Relaxed crystal structures

ZnAl2Te4 (I-4), relaxed in r2SCAN:
{"group": "I-4", "cell": {"a": 6.05, "c": 11.886}, "sites": [["Zn", "2a", 0, 0, 0], ["Al", "2b", 0, 0, 0.5], ["Al", "2c", 0, 0.5, 0.25], ["Te", "8g", 0.2373, 0.2583, 0.6318]]}

CdAl4As4Se (R3m), relaxed in r2SCAN:
{"group": "R3m", "cell": {"a": 4.048, "c": 50.347}, "sites": [["Cd", "3a", 0, 0, 0], ["Al", "3a", 0, 0, 0.1964], ["Al", "3a", 0, 0, 0.4], ["Al", "3a", 0, 0, 0.5944], ["Al", "3a", 0, 0, 0.7982], ["As", "3a", 0, 0, 0.0512], ["As", "3a", 0, 0, 0.2455], ["As", "3a", 0, 0, 0.4491], ["As", "3a", 0, 0, 0.8472], ["Se", "3a", 0, 0, 0.642]]}

Ag2Al2TeS3 (C2), relaxed in r2SCAN:
{"group": "C2", "cell": {"a": 12.025, "b": 5.793, "c": 6.027, "beta": 117.42}, "sites": [["Ag", "4c", 0.1408, 0, 0.8731], ["Al", "4c", 0.1315, 0.5459, 0.3974], ["Te", "2a", 0, 0.3036, 0], ["S", "2b", 0, 0.7463, 0.5], ["S", "4c", 0.2488, 0.2877, 0.6978]]}

ZnAlAsSe (R3m), relaxed in r2SCAN:
{"group": "R3m", "cell": {"a": 4.008, "c": 19.617}, "sites": [["Zn", "3a", 0, 0, 0], ["Al", "3a", 0, 0, 0.496], ["As", "3a", 0, 0, 0.1234], ["Se", "3a", 0, 0, 0.6204]]}

CdAl4As4S (R3m), relaxed in r2SCAN:
{"group": "R3m", "cell": {"a": 4.027, "c": 49.648}, "sites": [["Cd", "3a", 0, 0, 0], ["Al", "3a", 0, 0, 0.1995], ["Al", "3a", 0, 0, 0.4012], ["Al", "3a", 0, 0, 0.5988], ["Al", "3a", 0, 0, 0.8003], ["As", "3a", 0, 0, 0.1498], ["As", "3a", 0, 0, 0.5491], ["As", "3a", 0, 0, 0.7506], ["As", "3a", 0, 0, 0.948], ["S", "3a", 0, 0, 0.3555]]}

CdAl4As4S (Cm), relaxed in r2SCAN:
{"group": "Cm", "cell": {"a": 13.331, "b": 4.021, "c": 9.873, "beta": 118.88}, "sites": [["Cd", "2a", 0, 0, 0], ["Al", "2a", 0.197, 0, 0.7967], ["Al", "2a", 0.3914, 0, 0.5939], ["Al", "2a", 0.5948, 0, 0.4045], ["Al", "2a", 0.7999, 0, 0.2013], ["S", "2a", 0.3795, 0, 0.8205], ["As", "2a", 0.5946, 0, 0.6548], ["As", "2a", 0.7932, 0, 0.448], ["As", "2a", -0.0012, 0, 0.2618], ["As", "2a", 0.2099, 0, 0.0497]]}

ZnAlAsSe (Pmm2), relaxed in r2SCAN:
{"group": "Pmm2", "cell": {"a": 4.031, "b": 4.007, "c": 5.647}, "sites": [["Zn", "1a", 0, 0, 0], ["Se", "1b", 0, 0.5, 0.2747], ["Al", "1d", 0.5, 0.5, 0.532], ["As", "1c", 0.5, 0, 0.7697]]}
